Relaxed structures from a DFT study of these cases:
- Al in place of one Mo atom in the top plane of the stepped Mo(321) surface
- Al in place of one Mo atom 0.7 Å below the stepped Mo(321) surface
- Al in place of one Mo atom 2.3 Å below the stepped Mo(321) surface
- Al in place of one Mo atom 4.0 Å below the stepped Mo(321) surface

They can include metastable forms, forms that only their symmetry keeps from distorting, and reference structures, such as a clean host or a free molecule. Many lattices were held, and may come from another functional. Learned potentials proposed many of the starting structures, and made any amorphous part.

A slab (1 Al and 38 Mo atoms), relaxed in rev-vdW-DF2 with the first 12 atoms held:
39
Lattice="8.1806 0 0 -3.6358 6.802 0 0 0 23.6" pbc="T T F"
Mo 0.909 1.943 5.5
Mo 3.636 1.943 5.5
Mo 6.363 1.943 5.5
Mo 0 4.373 6.341
Mo 2.727 4.373 6.341
Mo 5.454 4.373 6.341
Mo 0 0 7.183
Mo 2.727 0 7.183
Mo 5.454 0 7.183
Mo -0.909 2.429 8.025
Mo 1.818 2.429 8.025
Mo 4.545 2.429 8.025
Mo -1.85 4.845 8.811
Mo 0.874 4.846 8.811
Mo 3.608 4.84 8.809
Mo 0.878 0.467 9.678
Mo 3.609 0.469 9.689
Mo 6.33 0.467 9.688
Mo -0.011 2.905 10.509
Mo 2.711 2.91 10.53
Mo 5.446 2.909 10.529
Mo -0.907 5.344 11.378
Mo 1.824 5.344 11.374
Mo 4.547 5.347 11.38
Mo 7.29 0.949 12.239
Mo 1.818 0.96 12.229
Mo 4.547 0.958 12.222
Mo 3.623 3.398 13.041
Mo 6.338 3.371 12.993
Mo 0.868 3.4 13.077
Mo -2.734 5.762 13.946
Mo 2.696 5.831 13.914
Mo 0.012 5.862 13.908
Mo -0.024 1.41 14.632
Mo 2.661 1.435 14.623
Mo 5.412 1.5 14.647
Mo 1.775 3.824 15.35
Mo 4.436 3.85 15.36
Al -0.979 3.87 15.508

A slab (1 Al and 38 Mo atoms), relaxed in rev-vdW-DF2 with the first 12 atoms held:
39
Lattice="8.1806 0 0 -3.6358 6.802 0 0 0 23.6" pbc="T T F"
Mo 0.909 1.943 5.5
Mo 3.636 1.943 5.5
Mo 6.363 1.943 5.5
Mo 0 4.373 6.341
Mo 2.727 4.373 6.341
Mo 5.454 4.373 6.341
Mo 0 0 7.183
Mo 2.727 0 7.183
Mo 5.454 0 7.183
Mo -0.909 2.429 8.025
Mo 1.818 2.429 8.025
Mo 4.545 2.429 8.025
Mo -1.85 4.848 8.805
Mo 0.878 4.85 8.814
Mo 3.599 4.851 8.815
Mo 0.886 0.464 9.673
Mo 3.609 0.467 9.693
Mo 6.341 0.475 9.683
Mo -0.017 2.916 10.512
Mo 2.711 2.914 10.514
Mo 5.436 2.916 10.519
Mo -0.904 5.342 11.378
Mo 1.823 5.336 11.391
Mo 4.556 5.335 11.373
Mo 7.274 0.947 12.184
Mo 1.802 0.98 12.246
Mo 4.548 0.975 12.218
Mo 0.914 3.4 13.049
Mo 3.641 3.415 13.045
Mo -1.789 3.362 13.054
Mo -2.72 5.808 13.906
Mo -0.027 5.832 13.931
Mo 2.718 5.877 13.931
Mo 2.7 1.415 14.627
Mo 5.367 1.474 14.617
Al -0.057 1.379 14.83
Mo 1.738 3.761 15.354
Mo -0.993 3.9 15.377
Mo 4.468 3.879 15.366

A slab (1 Al and 38 Mo atoms), relaxed in rev-vdW-DF2 with the first 12 atoms held:
39
Lattice="8.1806 0 0 -3.6358 6.802 0 0 0 23.6" pbc="T T F"
Mo 0.909 1.943 5.5
Mo 3.636 1.943 5.5
Mo 6.363 1.943 5.5
Mo 0 4.373 6.341
Mo 2.727 4.373 6.341
Mo 5.454 4.373 6.341
Mo 0 0 7.183
Mo 2.727 0 7.183
Mo 5.454 0 7.183
Mo -0.909 2.429 8.025
Mo 1.818 2.429 8.025
Mo 4.545 2.429 8.025
Mo -1.853 4.847 8.812
Mo 0.876 4.846 8.801
Mo 3.602 4.847 8.807
Mo 0.879 0.467 9.672
Mo 3.605 0.458 9.676
Mo 6.337 0.459 9.681
Mo -0.02 2.912 10.544
Mo 2.715 2.906 10.507
Mo 5.429 2.899 10.494
Mo 1.827 5.342 11.371
Mo 4.562 5.332 11.395
Mo -0.889 5.373 11.35
Mo 1.84 0.95 12.225
Mo 7.289 0.946 12.2
Mo 4.576 0.981 12.23
Al -1.803 3.402 13.022
Mo 0.945 3.392 13.028
Mo 3.625 3.39 13.032
Mo -2.749 5.824 13.925
Mo -0.034 5.756 13.932
Mo 2.698 5.817 13.937
Mo 2.645 1.413 14.637
Mo 5.354 1.4 14.635
Mo -0.117 1.506 14.588
Mo 4.58 3.82 15.289
Mo 1.774 3.815 15.413
Mo -0.792 3.885 15.463

A slab (1 Al and 38 Mo atoms), relaxed in rev-vdW-DF2 with the first 12 atoms held:
39
Lattice="8.1806 0 0 -3.6358 6.802 0 0 0 23.6" pbc="T T F"
Mo 0.909 1.943 5.5
Mo 3.636 1.943 5.5
Mo 6.363 1.943 5.5
Mo 0 4.373 6.341
Mo 2.727 4.373 6.341
Mo 5.454 4.373 6.341
Mo 0 0 7.183
Mo 2.727 0 7.183
Mo 5.454 0 7.183
Mo -0.909 2.429 8.025
Mo 1.818 2.429 8.025
Mo 4.545 2.429 8.025
Mo 0.867 4.845 8.802
Mo 3.593 4.836 8.79
Mo -1.867 4.854 8.837
Mo 6.351 0.444 9.7
Mo 0.9 0.495 9.669
Mo 3.608 0.474 9.667
Mo -0.015 2.899 10.513
Mo 2.729 2.937 10.532
Mo 5.446 2.884 10.504
Al 4.539 5.336 11.347
Mo -0.883 5.341 11.38
Mo 1.775 5.341 11.364
Mo 1.804 0.932 12.209
Mo 4.545 0.961 12.224
Mo 7.268 0.979 12.232
Mo 6.348 3.404 13.028
Mo 0.901 3.391 13.053
Mo 3.619 3.367 13.051
Mo -2.741 5.832 13.928
Mo -0.035 5.816 13.936
Mo 2.715 5.811 13.857
Mo -0.074 1.448 14.622
Mo 2.66 1.441 14.637
Mo 5.362 1.431 14.639
Mo -0.977 3.845 15.37
Mo 4.522 3.835 15.374
Mo 1.787 3.855 15.358
